Relaxed surfaces of AlAsO4 (P3121)

Miller indices refer to the conventional cell with roughly a = 5.0 Å, c = 11.2 Å. A slab's termination, or an adsorbate's site, needn't be the most stable one. Unless it was free, the lattice is the bulk crystal's, which may come from another functional.

A (01-12) slab (9 Al, 9 As and 36 O atoms), relaxed in r2SCAN with the first 18 atoms held:
54
Lattice="5.0363 0 0 0 14.2469 0 0 0 24.9346" pbc="T T F"
O 1.298 10.95 11.078
O 3.833 3.808 11.158
Al 1.366 1.449 12.039
As 3.889 8.577 12.045
O 3.298 12.661 12.047
O 0.743 5.462 12.055
O 0.424 0.012 12.389
O 2.995 7.193 12.359
As 4.814 4.155 12.467
O 0.424 8.298 12.546
Al 2.305 11.278 12.467
O 2.995 1.117 12.576
O 0.743 2.847 12.88
Al 1.366 6.861 12.896
O 3.298 9.896 12.887
As 3.889 13.98 12.89
O 3.833 4.502 13.777
O 1.298 11.607 13.857
O 0.558 7.242 7.95
O 2.73 0.159 8.086
O 3.408 2.801 8.626
O 0.935 9.943 8.629
O 2.933 5.663 8.863
As 1.331 6.149 9.016
O 0.413 12.635 8.966
Al 3.82 13.262 9.033
O 0.489 4.706 9.123
O 2.945 11.749 9.084
As 2.863 1.363 9.293
Al 0.298 8.466 9.308
Al 3.863 4.276 9.448
As 1.363 11.344 9.44
O 3.996 0.414 10.15
O 1.538 1.708 10.275
O 1.236 7.283 10.286
O 3.961 8.875 10.365
O 1.236 1.026 14.649
O 3.961 13.682 14.57
O 1.538 6.602 14.659
O 3.996 7.896 14.784
Al 3.863 4.034 15.486
As 1.363 11.213 15.495
As 2.863 6.947 15.642
Al 0.298 14.091 15.626
O 0.489 3.604 15.812
As 1.331 2.16 15.919
Al 3.82 9.294 15.902
O 2.945 10.807 15.85
O 0.413 9.921 15.969
O 2.933 2.646 16.071
O 3.408 5.509 16.308
O 0.935 12.613 16.306
O 2.73 8.15 16.849
O 0.558 1.068 16.985

A (01-11) slab (18 Al, 18 As and 72 O atoms), relaxed in r2SCAN with the first 42 atoms held:
108
Lattice="10.0726 0 0 -2.5182 12.0791 0 0 0 26.1374" pbc="T T F"
O 0.78 7.133 11.043
O 5.816 7.133 11.043
Al -0.214 8.578 11.035
Al 4.823 8.578 11.035
O 0.78 10.023 11.027
O 5.816 10.023 11.027
O 3.833 3.367 11.714
O 8.869 3.367 11.714
O -2.095 11.457 11.81
O 2.942 11.457 11.81
Al 1.366 0.854 11.885
Al 6.402 0.854 11.885
As 1.37 11.046 12.211
As 6.407 11.046 12.211
O 2.995 0.383 12.306
O 8.031 0.383 12.306
O -1.22 8.496 12.461
O 3.816 8.496 12.461
O 0.743 4.696 13.047
O 5.78 4.696 13.047
O 0.743 1.955 13.091
O 5.78 1.955 13.091
As -0.223 3.326 13.069
As 4.814 3.326 13.069
O 1.298 10.235 13.677
O 6.335 10.235 13.677
O 2.995 6.268 13.832
O 8.031 6.268 13.832
As -1.148 7.684 13.926
As 3.889 7.684 13.926
Al 1.366 5.797 14.252
Al 6.402 5.797 14.252
O 0.424 7.274 14.327
O 5.46 7.274 14.327
O 3.833 3.285 14.423
O 8.869 3.285 14.423
O -1.738 8.708 15.11
O 3.298 8.708 15.11
Al 2.305 10.153 15.102
Al 7.341 10.153 15.102
O -1.738 11.597 15.095
O 3.298 11.597 15.095
O 8.316 8.264 6.997
O 3.782 8.707 7.073
O 8.005 0.915 7.654
O 0.821 1.367 7.866
As -1.199 9.261 8.123
O 0.525 9.592 8.069
O 5.757 10.431 8.091
As 4.209 9.931 8.163
O -1.754 10.873 8.155
Al 6.991 11.997 8.206
Al 3.68 7.389 8.272
O 5.242 6.592 8.445
O 2.022 6.82 8.468
O 2.99 11.052 8.452
Al 1.271 10.95 8.734
O 2.992 3.073 8.798
As 2.035 1.672 8.953
O 3.197 0.42 9.068
O 8.188 3.19 9.061
As 7.863 1.562 9.216
O 3.919 8.75 9.529
O 0.309 4.888 9.627
O -1.328 8.692 9.734
O 9.098 0.572 9.847
As 6.078 5.988 9.816
O 5.416 4.455 9.925
O 7.734 5.751 9.903
As 1.434 6.087 9.889
Al 3.738 3.987 10.119
O 6.483 1.422 10.199
Al 8.791 4.343 10.186
O 1.421 1.876 10.499
O 2.878 5.487 10.488
O 6.253 4.748 15.648
O 2.866 1.11 15.835
O 1.566 5.225 15.927
O 7.935 1.057 15.96
Al 3.942 2.49 16.011
Al 8.818 2.589 16.019
As 1.301 0.689 16.21
O 5.905 10.299 16.153
As 6.449 0.431 16.347
O 0.402 2.09 16.262
O 3.938 6.597 16.529
O 1.254 10.234 16.518
O 5.397 1.686 16.695
O 8.016 6.341 16.701
Al -1.47 7.893 16.902
As 2.886 5.318 16.997
O 3.482 3.755 17.136
As 7.062 4.968 17.14
O 8.182 3.681 17.196
O 0.21 7.865 17.314
O 7.899 9.325 17.429
O 4.166 11.431 17.733
O 1.244 0.062 17.759
As 5.528 10.243 17.784
As 0.946 9.275 17.88
Al 3.587 7.59 18.01
O 4.968 8.727 18.226
O 6.152 5.217 18.448
Al -1.714 10.617 18.449
O 2.636 6.075 18.506
O 2.415 8.833 18.523
O 6.6 10.892 18.921
O -0.067 10.061 18.984
